Relaxed structures: amorphous SiO2/HfO2 with an oxide layer of 50% Pr and 50% Sc

Each slab has the added oxide between SiO2 below and HfO2 above. Learned potentials melted, quenched and relaxed it. DFT then relaxed only its middle, for up to 12 steps.

A slab (Hf24O108Pr4Sc4Si24), relaxed in r2SCAN:
164
Lattice="10.5 0 0 0 10.5 0 0 0 29" pbc="T T F"
O 2.996 5.014 5.157
O 5.246 6.572 5.498
O 5.366 3.873 5.558
Si 4.455 5.193 5.86
O 0.257 4.085 6.122
O 7.318 8.254 6.093
Si 1.819 4.564 6.225
O 7.016 1.911 6.297
O 10.146 8.079 6.447
Si 5.887 7.631 6.583
O 3.101 0.407 6.678
O 2.465 3.141 6.746
Si 5.922 2.995 6.818
O 4.772 8.794 6.835
O 1.563 6.036 6.888
Si 8.675 8.676 6.93
O 8.685 10.321 6.979
Si 8.118 1.306 7.331
Si 0.922 7.451 7.327
O 2.119 8.527 7.264
Si 3.167 1.871 7.426
O 9.255 2.443 7.442
Si 3.418 9.474 7.411
O 4.248 5.209 7.518
O 4.739 2.2 7.574
Si 10.026 3.853 7.575
O 6.521 4.073 7.909
O 9.201 5.213 7.975
O 6.17 6.789 7.956
Si 5.619 5.339 8.428
O 8.483 7.932 8.356
O 7.323 1.287 8.745
O 0.644 3.569 8.729
O 0.328 7.123 8.821
O 2.486 1.594 8.882
Si 9.276 6.598 8.874
O 3.622 9.763 9.014
Si 2.592 0.242 9.774
O 5.674 5.476 10.043
O 1.07 10.195 9.972
Si 7.588 1.006 10.291
O 8.601 6.249 10.284
O 9.149 0.63 10.356
Si 0.833 3.569 10.361
O 2.19 4.265 10.887
O 6.78 10.277 10.91
Si 0.108 0.529 10.99
O 7.133 2.345 11.047
O 3.607 6.474 11.038
O 0.68 2.089 11.073
O 10.133 4.363 11.093
O 5.556 8.107 11.082
O 3.183 0.465 11.229
Si 5.193 6.534 11.204
Si 9.023 5.4 11.601
Si 2.497 5.598 11.816
O 1.242 6.524 12.038
Si 6.083 9.331 11.991
O 7.919 4.437 12.297
Si 7.293 2.953 12.535
O 0.11 10.464 12.488
O 5.791 6.126 12.685
O 9.154 6.563 12.716
Si 3.358 0.144 12.786
O 4.995 10.3 12.835
O 3.282 5.178 13.216
O 7.008 8.846 13.221
O 5.887 3.094 13.33
O 2.754 1.555 13.432
O 8.222 1.986 13.434
Pr 0.478 8.128 13.378
O 2.633 9.395 13.486
Pr 0.088 2.147 13.797
Sc 7.58 6.955 13.838
O 0.807 4.272 14.142
Hf 5.145 4.799 14.163
Pr 6.487 0.499 14.852
Si 3.147 1.967 14.991
O 7.052 5.283 14.985
O 1.755 7.047 15.049
O 9.022 7.785 14.986
O 3.719 3.475 15.094
Hf 2.204 5.142 15.105
O 4.14 0.796 15.385
O 4.427 5.935 15.718
O 1.683 2.006 15.753
O 9.56 2.7 15.837
Pr 3.141 8.886 15.79
O 0.32 9.462 15.96
Si 9.271 8.932 16.083
O 5.508 9.204 16.14
O 8.195 10.096 16.117
Sc 7.989 3.909 16.162
O 6.595 2.491 16.297
O 1.525 4.637 17.066
Hf 0.508 2.741 17.234
O 2.423 10.443 17.528
Sc 5.229 6.019 17.635
O 9.392 8.158 17.604
O 4.286 4.188 17.833
O 9.564 4.324 17.755
O 4.108 7.799 17.828
O 1.473 7.751 17.933
O 10.148 0.955 18.003
Hf 5.649 2.693 18.044
O 6.897 4.593 17.998
O 4.952 0.793 18.105
Sc 0.419 6.043 18.091
Hf 5.629 9.264 18.076
Hf 0.674 9.628 18.12
O 6.665 7.425 18.429
O 1.979 2.479 18.848
O 7.34 9.858 19.049
O 7.28 2.363 19.195
Hf 3.206 0.709 19.26
Hf 8.314 8.006 19.32
Hf 8.675 0.884 19.375
Hf 3.008 4.205 19.36
Hf 8.39 4.201 19.362
Hf 2.904 7.696 19.431
O 1.734 5.83 19.554
O 9.319 6.134 19.674
O 4.319 6.023 19.772
O 4.42 9.448 19.822
O 1.892 9.587 19.774
O 9.727 9.554 19.827
O 4.371 2.597 19.873
O 9.668 2.676 19.893
O 3.212 0.827 21.484
O 8.463 0.827 21.474
O 3.213 4.306 21.483
O 8.464 4.304 21.475
O 3.226 7.816 21.479
O 8.477 7.816 21.47
O 0.493 0.818 21.68
O 5.741 0.817 21.679
O 0.494 4.311 21.681
O 5.742 4.311 21.679
O 0.504 7.814 21.671
O 5.752 7.815 21.667
Hf 4.625 2.565 21.97
Hf 9.877 2.563 21.963
Hf 4.637 6.064 21.961
Hf 9.89 6.062 21.957
Hf 4.637 9.565 21.963
Hf 9.889 9.564 21.955
Hf 1.967 0.815 23.071
Hf 7.22 0.816 23.062
Hf 1.969 4.311 23.07
Hf 7.22 4.311 23.063
Hf 1.975 7.813 23.064
Hf 7.227 7.814 23.055
O 8.514 2.565 23.443
O 3.271 6.063 23.434
O 8.522 6.063 23.425
O 3.271 9.566 23.435
O 8.522 9.567 23.424
O 0.819 2.563 23.493
O 3.263 2.566 23.452
O 6.072 2.565 23.492
O 0.83 6.067 23.488
O 6.082 6.069 23.483
O 0.829 9.561 23.486
O 6.083 9.562 23.485

A slab (Hf24O108Pr4Sc4Si24), relaxed in r2SCAN:
164
Lattice="10.5 0 0 0 10.5 0 0 0 29" pbc="T T F"
O 10.183 8.895 5.095
O 0.717 1.18 5.319
O 10.373 3.712 5.444
O 9.416 6.224 5.367
O 7.665 4.291 5.716
O 4.187 0.811 5.813
Si 0.645 10.102 5.79
O 5.076 3.48 5.858
Si 9.2 7.764 5.861
O 7.568 8.087 5.915
O 2.205 9.547 5.946
O 2.51 2.918 5.995
Si 9.216 4.729 6.02
Si 0.905 2.618 6.121
O 4.89 8.663 6.268
Si 3.995 2.358 6.387
O 5.842 6.102 6.426
Si 6.223 4.49 6.464
Si 3.746 9.859 6.487
Si 6.169 7.696 6.724
O 10.27 10.38 7.124
O 9.73 7.758 7.396
O 0.59 2.769 7.741
O 9.373 4.705 7.65
O 4.166 2.169 8.007
O 6.368 3.982 7.992
Si 9.988 9.17 8.137
O 3.679 10.112 8.107
O 6.127 0.39 8.289
O 6.428 7.874 8.347
Si 10.389 3.931 8.663
Si 4.596 0.791 8.77
O 0.977 9.071 8.758
O 8.571 9.499 8.815
O 4.366 5.357 9.106
Si 5.835 4.692 9.375
Si 7.233 10.216 9.354
O 1.008 4.7 9.479
O 2.139 6.926 9.704
O 9.414 3.201 9.776
Si 6.184 7.585 9.907
O 6.724 5.977 10.028
O 10.389 0.731 10.081
O 7.775 1.055 10.09
Si 3.588 6.354 10.139
Si 0.976 9.964 10.249
O 4.866 0.962 10.32
Si 9.2 1.725 10.448
O 6.719 9.038 10.443
O 5.7 3.573 10.547
O 4.678 7.48 10.533
Si 1.357 5.785 10.649
O 2.318 0.31 10.676
Si 5.139 2.221 11.292
O 2.897 5.466 11.378
O 0.493 9.033 11.425
O 0.136 5.946 11.622
O 8.901 2.186 12.004
O 3.684 2.327 11.967
Si 2.664 0.992 12.143
O 6.257 1.839 12.356
Pr 8.749 4.776 12.441
O 1.478 1.591 13.004
Si 7.721 1.611 13.008
O 3.354 10.315 13.049
O 8.008 0.029 13.222
O 6.924 5.957 13.506
Pr 0.09 8.523 13.591
Pr 3.99 5.535 13.954
O 9.38 6.501 14.003
O 5.589 9.685 13.996
O 9.904 3.886 14.102
O 1.86 7.09 14.134
O 7.679 2.544 14.304
Si 7.122 9.817 14.446
O 2.242 4.207 14.538
Si 4.205 10.417 14.462
Si 7.845 6.699 14.639
O 7.828 8.369 14.596
Sc 2.081 2.256 14.806
Sc 0.591 5.377 14.848
O 4.259 1.506 14.874
O 0.418 1.528 15.572
O 0.837 9.339 15.576
O 7.245 0.333 15.662
O 3.589 9.652 15.747
Hf 9.374 2.823 15.799
O 4.849 4.2 15.794
O 3.94 6.715 15.788
Sc 5.993 2.543 15.901
O 7.719 6.132 16.097
Hf 2.274 7.92 16.096
O 0.689 6.642 16.392
O 0.082 4.178 16.577
O 7.613 3.458 16.735
Sc 0.636 0.066 17.181
Hf 4.211 5.354 17.392
O 9.46 1.562 17.632
O 2.352 1.323 17.664
O 5.636 1.484 17.687
O 5.804 6.567 17.84
O 5.606 9.277 17.805
O 2.591 6.678 17.868
O 2.232 9.222 17.922
Pr 7.712 10.376 17.895
Hf 7.412 5.248 17.95
Hf 0.802 5.417 18.051
Hf 4.025 10.477 18.087
O 2.648 4.17 18.168
O 9.814 9.171 18.171
O 9.313 6.008 18.258
O 5.487 4.188 18.486
Hf 2.172 2.513 19.278
O 0.434 3.796 19.343
Hf 9.403 2.503 19.433
Hf 6.019 2.559 19.401
O 7.818 3.725 19.358
Hf 9.213 7.687 19.39
Hf 5.801 7.906 19.366
Hf 2.561 7.886 19.486
O 7.565 8.868 19.588
O 4.062 9.253 19.733
O 4.059 1.538 19.753
O 7.445 6.442 19.844
O 0.702 6.843 19.781
O 0.612 1.264 19.878
O 7.607 1.256 19.85
O 4.093 6.618 19.908
O 2.336 2.483 21.521
O 5.835 2.481 21.521
O 9.342 2.485 21.523
O 2.334 7.733 21.519
O 5.839 7.729 21.517
O 9.346 7.735 21.52
O 2.332 5.205 21.718
O 5.835 5.203 21.714
O 9.336 5.206 21.714
O 2.337 10.456 21.72
O 5.836 10.453 21.715
O 9.338 10.456 21.719
Hf 0.587 1.071 22.007
Hf 4.085 1.069 22.006
Hf 7.585 1.068 22.006
Hf 0.585 6.322 22.003
Hf 4.083 6.318 21.999
Hf 7.584 6.318 22.002
Hf 2.332 3.733 23.106
Hf 5.832 3.731 23.106
Hf 9.335 3.735 23.106
Hf 2.336 8.982 23.106
Hf 5.836 8.979 23.104
Hf 9.339 8.984 23.108
O 0.586 2.441 23.479
O 4.084 2.436 23.479
O 7.581 2.436 23.477
O 0.582 4.883 23.533
O 4.084 4.877 23.527
O 7.584 4.879 23.529
O 0.586 7.689 23.48
O 4.087 7.684 23.473
O 7.586 7.686 23.473
O 0.588 10.131 23.536
O 4.088 10.126 23.531
O 7.584 10.128 23.532

A slab (Hf24O108Pr4Sc4Si24), relaxed in r2SCAN:
164
Lattice="10.5 0 0 0 10.5 0 0 0 29" pbc="T T F"
O 1.71 0.561 5.119
O 2.025 3.406 5.246
O 2.77 6.049 5.508
O 9.518 6.581 5.498
O 8.828 3.955 5.557
O 4.935 7.755 5.621
O 2.35 8.626 5.626
O 10.242 9.147 5.592
Si 1.447 2 5.839
O 10.325 1.927 5.962
Si 1.227 9.735 5.962
O 7.623 1.511 6.067
Si 3.375 7.465 6.077
Si 2.111 4.739 6.222
O 7.717 8.217 6.173
Si 8.882 2.516 6.334
Si 9.522 5.212 6.341
Si 9.323 7.994 6.28
Si 6.15 8.318 6.593
O 0.576 4.932 6.72
O 5.924 9.937 6.685
Si 6.875 0.625 7.233
O 2.175 1.933 7.297
O 3.033 4.495 7.518
O 1.116 10.161 7.551
O 8.635 5.38 7.708
O 3.365 7.484 7.702
O 9.944 7.774 7.787
O 8.842 2.826 7.932
O 5.944 7.46 7.973
O 8.086 10.448 8.078
O 5.98 1.523 8.225
Si 1.67 0.915 8.449
Si 8.258 4.146 8.684
Si 4.543 7.228 8.791
O 6.67 3.954 8.907
Si 3.364 4.489 9.068
Si 5.724 2.714 9.241
O 4.206 3.137 9.249
O 0.847 1.914 9.443
O 4.27 5.771 9.443
Si 9.636 7.975 9.361
O 2.736 0.2 9.454
O 7.995 8.151 9.525
Si 8.213 9.785 9.569
O 9.836 9.581 9.809
O 2.073 4.27 10.014
O 4.573 8.325 9.966
O 8.896 4.218 10.178
O 10.391 6.928 10.318
Si 1.471 2.881 10.6
O 7.263 10.497 10.65
O 5.931 2.235 10.788
Si 2.594 0.341 11.068
O 2.786 2.034 11.272
O 8.529 1.96 11.509
Si 7.065 1.315 11.571
Si 9.21 3.45 11.609
Si 4.662 8.584 11.567
O 1.158 0.146 11.687
O 0.329 3.207 11.653
O 3.792 10.005 11.781
Si 10.258 6.932 11.969
O 3.857 7.265 12.208
O 6.069 8.7 12.266
O 8.724 6.907 12.389
O 4.455 4.534 12.462
O 0.491 8.261 12.522
Sc 4.456 2.604 12.558
O 0.639 5.874 12.864
O 6.296 1.356 13.001
O 8.721 4.084 12.966
Si 4.492 6.006 13.108
Hf 0.286 10.116 13.391
Sc 7.515 7.93 13.521
O 5.936 6.366 13.778
O 8.802 9.72 13.849
Sc 1.816 7.28 13.914
O 3.211 2.133 13.969
O 0.58 1.488 14.159
O 1.879 9.306 14.298
O 3.559 6.213 14.436
Pr 9.713 5.137 14.708
Si 1.809 2.294 14.801
Pr 7.198 0.533 15.079
O 8.22 6.941 15.218
O 5.873 8.862 15.19
O 1.501 3.815 15.351
O 0.883 6.858 15.647
Hf 5.252 7.032 15.662
Pr 3.617 10.07 15.657
O 5.226 1.264 16.228
O 2.219 1.569 16.224
O 8.472 1.872 16.373
O 3.666 7.872 16.536
O 1.616 9.588 17.065
Hf 2.425 3.99 17.249
O 9.332 4.994 17.222
O 3.935 5.228 17.217
Hf 1.712 7.621 17.328
O 6.203 6.733 17.391
Pr 8.487 7.124 17.461
Hf 1.644 0.918 18.048
O 6.938 0.159 18.105
Hf 5.059 1.522 18.149
O 10.15 0.3 18.249
Hf 8.481 1.555 18.248
O 0.717 2.841 18.197
O 3.665 10.448 18.156
O 1.439 5.405 18.311
O 3.335 2.546 18.363
O 0.113 7.917 18.537
O 6.5 2.843 18.637
Sc 4.627 6.534 18.632
Hf 10.19 4.488 18.848
O 2.88 7.684 19.089
O 8.382 8.493 19.445
O 8.842 3.096 19.507
O 5.331 8.394 19.577
Hf 10.153 9.439 19.726
Hf 3.582 9.373 19.837
Hf 6.861 9.647 19.841
Hf 7.107 4.155 19.998
O 8.606 5.568 19.956
O 1.679 10.442 20.007
O 5.48 5.427 20.062
O 8.608 0.414 20.204
O 5.199 0.514 20.15
O 3.471 2.293 21.733
O 6.971 2.3 21.738
O 10.464 2.297 21.727
O 3.479 7.542 21.728
O 6.986 7.548 21.732
O 10.47 7.543 21.723
O 3.476 5.014 21.929
O 6.975 5.021 21.935
O 10.474 5.015 21.925
O 3.478 10.266 21.92
O 6.976 10.27 21.927
O 10.472 10.269 21.917
Hf 1.724 0.882 22.206
Hf 5.226 0.885 22.219
Hf 8.724 0.889 22.212
Hf 1.725 6.128 22.21
Hf 5.226 6.133 22.217
Hf 8.728 6.136 22.214
Hf 3.471 3.543 23.32
Hf 10.471 3.544 23.317
Hf 6.973 3.55 23.325
Hf 3.477 8.796 23.311
Hf 6.981 8.798 23.317
Hf 10.476 8.797 23.307
O 1.716 2.248 23.681
O 5.219 2.251 23.694
O 8.724 2.255 23.69
O 1.723 4.691 23.744
O 5.22 4.694 23.749
O 8.725 4.699 23.745
O 1.725 7.5 23.676
O 5.231 7.501 23.687
O 8.735 7.504 23.689
O 1.727 9.942 23.731
O 5.226 9.942 23.741
O 8.729 9.948 23.739

A slab (Hf24O108Pr4Sc4Si24), relaxed in r2SCAN:
164
Lattice="10.5 0 0 0 10.5 0 0 0 29" pbc="T T F"
O 8.546 9.016 5.134
O 9.991 1.163 5.331
O 8.214 6.169 5.364
O 1.482 3.083 5.76
O 9.409 3.753 5.777
Si 7.879 7.685 5.898
Si 9.007 10.452 5.886
O 6.736 4.058 5.96
O 2.165 5.665 6.043
O 7.59 0.715 6.103
Si 10.462 2.546 6.12
O 6.249 7.796 6.053
Si 8.198 4.75 6.207
O 3.49 7.952 6.347
O 4.088 3.887 6.38
Si 2.477 4.132 6.528
O 5.176 10.099 6.569
Si 4.969 8.501 6.791
Si 2.273 7.023 6.941
Si 5.566 3.624 7.008
O 0.841 7.789 6.99
Si 6.334 0.602 7.121
O 9.816 9.944 7.211
O 5.664 2.043 7.321
O 8.616 7.689 7.336
O 10.492 2.224 7.703
Si 10.016 8.405 7.712
O 8.33 4.993 7.824
O 2.137 4.033 8.113
O 5.89 4.426 8.407
O 4.992 8.235 8.38
O 6.987 0.029 8.486
O 2.608 6.528 8.466
O 1.278 0.264 9.062
Si 0.393 1.63 9.13
Si 7.31 4.896 9.088
Si 3.728 7.527 9.291
O 10.127 8.299 9.308
Si 2.167 3.931 9.712
O 9.503 1.493 9.927
O 2.723 8.666 9.865
O 1.267 2.632 10.028
O 8.079 3.832 10.034
O 6.999 6.202 9.979
Si 6.965 0.021 10.099
O 3.728 3.613 10.055
Si 1.833 9.928 10.347
O 4.457 6.727 10.498
O 7.047 1.552 10.595
O 8.205 9.635 10.643
Si 8.414 2.409 10.703
O 5.464 10.164 10.678
O 1.63 5.048 10.775
Si 9.626 8.783 10.783
O 2.89 0.325 11.201
Si 5.877 6.224 11.172
O 0.484 9.669 11.257
Si 4.365 3.678 11.527
O 5.713 4.597 11.587
Si 4.439 0.426 11.68
O 9.376 7.654 11.847
O 4.611 2.092 11.98
O 8.773 2.528 12.249
Si 1.738 4.781 12.421
O 6.324 7.117 12.417
O 3.341 4.359 12.555
O 0.878 3.565 12.94
O 4.593 10.386 13.187
O 1.457 6.148 13.267
Sc 8.32 7.096 13.42
Sc 7.615 3.502 13.624
Pr 0.067 1.667 13.783
O 8.104 5.283 13.886
Sc 3.993 1.694 14.138
Pr 5.187 8.223 14.341
O 5.885 2.724 14.446
O 2.228 0.942 14.73
Si 1.111 6.843 14.708
O 10.032 7.323 14.834
O 7.534 8.421 14.832
O 8.665 2.512 14.929
O 2.034 8.178 14.885
O 3.066 3.374 15.017
O 4.298 6.312 15.038
O 9.67 0.041 15.472
O 1.391 5.784 15.95
Hf 3.414 4.967 16.046
O 4.519 1.486 16.137
Si 5.717 2.615 16.062
Hf 9.09 8.716 16.139
O 0.354 2.363 16.234
O 4.39 9.172 16.318
Hf 2.24 2.015 16.47
Hf 9.006 1.562 16.646
O 5.285 4.056 16.675
Hf 2.442 8.981 16.668
O 6.914 1.996 16.968
O 0.448 8.39 17.304
Sc 9.8 5.612 17.416
O 8.403 7.237 17.359
O 2.315 0.323 17.631
O 2.765 3.667 17.599
O 8.234 10.224 17.604
Pr 5.758 10.271 17.888
O 8.377 4.27 17.981
O 2.765 7.628 18.125
O 5.923 7.606 18.62
O 9.636 1.791 18.713
O 0.41 4.273 18.706
Pr 5.96 3.864 18.946
O 4.653 1.66 18.999
O 9.76 6.431 19.247
O 4.155 5.331 19.259
Hf 7.895 7.484 19.349
Hf 0.807 7.824 19.278
Hf 2.33 4.249 19.436
Hf 4.21 7.418 19.531
O 4.303 9.481 19.504
Hf 8.748 0.188 19.624
Hf 3.093 0.595 19.581
Hf 9.216 3.621 19.593
O 9.668 8.997 19.668
O 7.514 2.364 20.045
O 7.16 9.466 19.999
O 1.986 2.329 20.06
O 7.193 5.734 20.074
O 1.809 6.115 20.079
O 1.779 9.403 20.082
O 3.233 0.588 21.66
O 8.485 0.59 21.669
O 3.232 4.092 21.662
O 8.482 4.093 21.669
O 3.234 7.591 21.661
O 8.485 7.589 21.668
O 0.706 0.595 21.86
O 5.958 0.597 21.86
O 0.704 4.095 21.857
O 5.957 4.096 21.86
O 0.707 7.594 21.859
O 5.958 7.596 21.862
Hf 1.82 2.346 22.145
Hf 1.821 5.845 22.145
Hf 1.822 9.345 22.146
Hf 7.072 2.346 22.152
Hf 7.072 5.846 22.154
Hf 7.073 9.346 22.153
Hf 4.484 0.594 23.246
Hf 4.485 4.095 23.246
Hf 4.485 7.595 23.247
Hf 9.737 0.595 23.252
Hf 9.737 4.094 23.251
Hf 9.737 7.594 23.251
O 3.19 2.343 23.616
O 8.441 2.346 23.625
O 3.192 5.846 23.617
O 8.442 5.846 23.628
O 3.192 9.343 23.619
O 8.443 9.342 23.626
O 0.383 2.346 23.673
O 5.631 2.345 23.674
O 0.385 5.844 23.672
O 5.632 5.845 23.674
O 0.384 9.346 23.672
O 5.631 9.347 23.673

A slab (Hf24O108Pr4Sc4Si24), relaxed in r2SCAN:
164
Lattice="10.5 0 0 0 10.5 0 0 0 29" pbc="T T F"
O 1.194 2.421 5.115
O 9.444 0.815 5.474
O 3.773 2.955 5.54
O 1.853 4.984 5.497
O 1.628 7.661 5.593
O 5.391 8.342 5.749
Si 2.246 3.444 5.833
O 3.962 6.274 5.819
O 7.312 9.922 5.774
O 5.031 0.62 5.889
Si 0.433 1.247 5.937
O 1.341 10.381 5.894
O 9.752 8.802 6.063
Si 2.404 6.354 6.188
O 6.418 5.698 6.32
Si 0.856 8.887 6.331
Si 8.786 10.09 6.326
Si 4.861 2.137 6.447
Si 5.823 9.786 6.362
O 6.269 3.005 6.459
Si 5.295 6.881 6.462
Si 6.443 4.4 7.312
O 0.125 1.775 7.44
O 2.088 3.343 7.431
O 2.34 6.485 7.817
O 1.108 8.76 7.929
O 8.699 10.322 7.942
O 4.353 1.982 7.998
O 5.719 9.681 7.991
O 5.27 7.155 8.064
O 5.158 4.375 8.307
O 7.704 4.504 8.343
Si 0.986 2.712 8.42
Si 1.553 7.498 8.83
Si 5.941 8.342 8.92
Si 4.841 2.994 9.147
O 0.121 3.906 9.067
O 7.531 8.254 9.142
O 2.885 8.386 9.319
Si 8.949 3.987 9.368
Si 8.352 9.653 9.356
O 1.574 1.781 9.64
O 8.721 2.391 9.66
O 6.152 2.408 9.836
O 1.013 6.946 10.24
O 9.673 9.277 10.197
O 7.46 0.182 10.254
O 5.206 8.618 10.35
O 3.76 2.916 10.356
Si 7.48 1.784 10.495
Si 3.646 9.038 10.532
O 3.57 0.188 10.669
Si 2.751 1.66 10.738
O 8.719 4.803 10.72
Si 1.535 7.462 11.74
O 2.954 8.286 11.817
Si 9.516 9.073 11.81
O 7.466 2.26 12.041
O 2.543 1.788 12.33
O 8.249 8.237 12.27
O 0.431 8.462 12.317
Sc 8.665 3.939 12.45
O 9.423 0.076 12.45
O 1.723 6.168 12.699
O 0.172 3.821 12.775
Pr 4.934 1.376 13.111
Si 0.574 5.244 13.482
O 7.413 4.859 13.667
O 9.743 6.054 13.703
Si 8.805 0.22 13.938
O 7.133 0.065 13.958
O 5.114 3.454 14.091
Pr 7.894 7.266 14.227
Pr 1.381 2.401 14.389
Si 6.067 4.7 14.519
O 5.397 6.171 14.469
O 9.496 1.511 14.638
O 4.777 9.808 14.602
O 1.394 4.773 14.795
O 3.554 1.543 14.936
O 9.248 9.5 14.932
Pr 3.233 6.245 15.32
Si 6.234 10.035 15.305
Sc 3.025 10.079 15.763
O 6.763 8.635 15.938
O 2.223 8.253 15.976
O 1.343 0.746 16.119
O 6.384 4.303 16.078
O 6.217 0.914 16.182
Sc 4.684 2.768 16.207
Sc 9.814 0.297 16.441
O 3.238 4.214 16.483
O 8.911 1.896 17.531
O 3.575 2.071 17.745
O 8.238 6.372 17.675
O 0.579 6.27 17.835
O 3.06 6.423 17.783
O 8.376 9.809 17.756
O 3.102 9.857 17.788
O 5.704 6.43 17.866
O 0.896 2.824 17.968
Hf 6.905 4.776 18.02
O 0.479 9.802 17.973
O 6.04 2.811 18.051
Hf 1.893 4.628 18.063
Hf 1.812 8.054 18.089
Hf 7.039 8.086 18.107
O 5.846 9.781 18.137
Hf 7.095 0.98 18.213
Hf 1.879 1.024 18.297
O 8.542 4.346 19.173
Hf 9.737 2.675 19.311
Hf 9.668 6.23 19.304
Hf 4.391 6.341 19.423
Hf 4.497 2.692 19.462
O 3.29 4.44 19.459
Hf 9.593 9.735 19.492
Hf 4.387 9.794 19.494
O 8.47 8.007 19.59
O 3.208 8.085 19.617
O 8.454 1 19.797
O 0.505 4.571 19.831
O 5.791 4.645 19.812
O 0.5 7.985 19.81
O 0.518 1.018 19.866
O 3.205 0.982 19.878
O 5.773 1.045 19.896
O 5.764 7.974 19.88
O 4.624 2.77 21.541
O 9.874 2.771 21.54
O 4.623 6.273 21.54
O 9.873 6.273 21.539
O 4.623 9.771 21.539
O 9.873 9.773 21.538
O 1.902 2.764 21.736
O 7.152 2.766 21.737
O 1.902 6.263 21.735
O 7.152 6.263 21.738
O 1.902 9.764 21.735
O 7.151 9.764 21.735
Hf 0.788 1.014 22.024
Hf 6.038 1.014 22.023
Hf 0.789 4.514 22.024
Hf 6.039 4.516 22.025
Hf 0.789 8.014 22.022
Hf 6.039 8.014 22.024
Hf 3.374 2.763 23.126
Hf 8.626 2.765 23.125
Hf 3.374 6.264 23.125
Hf 8.625 6.264 23.124
Hf 3.375 9.763 23.124
Hf 8.625 9.764 23.124
O 2.23 1.013 23.55
O 4.67 1.016 23.496
O 7.48 1.014 23.548
O 9.92 1.019 23.497
O 4.67 4.518 23.497
O 9.92 4.52 23.494
O 2.229 8.013 23.548
O 4.67 8.019 23.497
O 7.48 8.014 23.549
O 9.92 8.019 23.495
O 2.229 4.513 23.55
O 7.479 4.514 23.552

A slab (Hf24O108Pr4Sc4Si24), relaxed in r2SCAN:
164
Lattice="10.5 0 0 0 10.5 0 0 0 29" pbc="T T F"
O 4.05 3.231 5.239
O 6.595 4.036 5.311
O 1.349 4.02 5.491
O 7.47 6.649 5.502
O 6.12 1.372 5.649
O 3.249 5.728 5.722
O 5.039 7.69 5.657
Si 5.555 2.891 5.824
O 9.084 4.483 5.91
O 6.96 9.418 5.859
Si 2.902 4.169 5.971
Si 7.578 5.099 6.076
Si 6.583 7.89 6.138
O 8.576 0.774 6.33
Si 0.034 3.964 6.476
Si 3.808 7.034 6.486
Si 7.029 0.372 6.585
O 2.605 8.134 6.596
O 0.534 10.145 6.828
O 0.008 2.388 6.864
Si 9.966 0.881 7.14
O 5.448 2.96 7.43
Si 1.488 8.949 7.481
O 2.979 3.756 7.563
O 6.995 5.216 7.611
O 0.316 5.029 7.667
O 6.71 7.757 7.763
O 4.504 6.445 7.86
O 0.514 7.755 8.037
O 6.599 0.377 8.209
Si 6.077 6.374 8.329
Si 4.164 3.02 8.387
O 2.411 9.719 8.567
O 9.461 0.794 8.67
Si 0.559 6.25 8.678
O 3.743 1.508 8.795
O 2.03 5.9 9.352
Si 3.406 0.095 9.493
O 4.202 4.039 9.622
Si 6.194 0.314 9.755
O 4.862 9.888 9.807
O 6.227 6.265 9.904
O 9.975 6.272 9.892
Si 8.878 0.907 10.177
Si 2.935 4.905 10.325
O 5.844 1.774 10.422
O 7.616 10.355 10.451
O 8.295 2.359 10.72
O 2.737 0.292 10.952
O 10.098 0.367 11.077
O 2.096 3.877 11.189
O 3.962 5.812 11.237
Si 5.58 5.701 11.275
Si 6.798 2.673 11.415
Si 10.175 6.842 11.386
O 6.329 4.245 11.521
O 8.895 7.567 11.872
O 1.039 6.721 12.09
O 5.877 6.877 12.395
O 3.527 8.612 12.406
Si 2.863 10.123 12.43
Si 10.459 0.358 12.64
O 6.691 2.028 12.893
O 5.986 9.451 12.878
O 1.286 9.952 12.882
Si 5.034 8.176 12.991
Sc 7.896 8.883 12.985
O 0.128 1.915 13.114
Pr 2.445 2.95 13.264
O 3.543 0.625 13.466
O 9.313 10.219 13.547
O 3.447 4.825 13.974
Pr 2.233 6.953 14.219
Si 6.839 2.437 14.494
Si 9.994 2.601 14.529
O 8.416 2.903 14.521
O 0.27 4.015 14.519
O 4.719 7.824 14.538
O 10.465 7.03 14.778
O 7.93 8.288 14.782
O 5.712 3.495 14.882
O 6.699 1.218 15.575
Pr 4.717 10.411 15.552
O 10.489 1.587 15.672
O 2.971 2.488 15.658
Sc 6.525 7.15 15.674
Pr 10.012 9.346 15.697
Hf 4.027 4.304 15.813
Hf 10.102 5.505 15.881
O 1.845 8.765 15.857
O 8.127 5.642 16.044
O 2.19 5.531 16.072
O 5.491 5.633 16.623
O 5.972 8.761 16.698
Sc 1.444 2.083 17.101
O 0.543 3.947 17.438
O 0.115 6.706 17.488
O 0.795 0.093 17.572
O 3.505 10.4 17.574
O 8.656 10.428 17.623
O 8.54 3.561 17.683
Sc 7.482 1.824 17.776
O 3.265 3.909 17.808
Hf 2.046 8.986 17.848
Hf 7.166 5.093 17.871
O 3.053 7.172 17.974
O 7.861 7.218 18.02
Hf 1.872 5.451 18.113
O 6.046 3.266 18.165
Hf 7.144 9.127 18.285
O 6.127 0.493 18.416
Hf 9.988 0.164 19.233
O 0.55 1.968 19.163
O 0.434 8.729 19.175
Hf 9.867 3.62 19.256
Hf 4.511 3.752 19.344
O 5.688 5.56 19.308
Hf 9.621 7.072 19.273
Hf 4.444 0.071 19.366
Hf 4.458 7.118 19.409
O 5.648 8.738 19.548
O 0.448 5.395 19.617
O 8.514 1.803 19.682
O 8.403 5.287 19.687
O 3.661 1.9 19.772
O 3.139 8.982 19.797
O 8.524 8.951 19.842
O 3.191 5.395 19.85
O 9.657 0.136 21.449
O 9.653 7.131 21.445
O 4.408 0.135 21.456
O 4.406 3.631 21.457
O 9.655 3.633 21.451
O 4.403 7.129 21.45
O 1.878 0.134 21.65
O 7.125 0.131 21.647
O 7.125 3.63 21.649
O 1.872 7.132 21.64
O 7.123 7.131 21.639
O 1.876 3.632 21.651
Hf 2.992 1.884 21.941
Hf 8.241 1.881 21.934
Hf 2.989 5.384 21.934
Hf 8.239 5.381 21.928
Hf 2.989 8.881 21.932
Hf 8.239 8.881 21.926
Hf 0.403 0.131 23.037
Hf 5.654 0.129 23.041
Hf 0.401 3.632 23.04
Hf 5.653 3.63 23.042
Hf 0.401 7.131 23.032
Hf 5.653 7.129 23.034
O 4.355 1.884 23.42
O 9.604 1.884 23.411
O 4.354 5.385 23.412
O 9.602 5.387 23.407
O 4.356 8.88 23.407
O 9.605 8.883 23.402
O 1.546 1.882 23.464
O 6.798 1.878 23.46
O 1.545 5.385 23.458
O 6.798 5.382 23.456
O 1.547 8.879 23.456
O 6.799 8.877 23.456
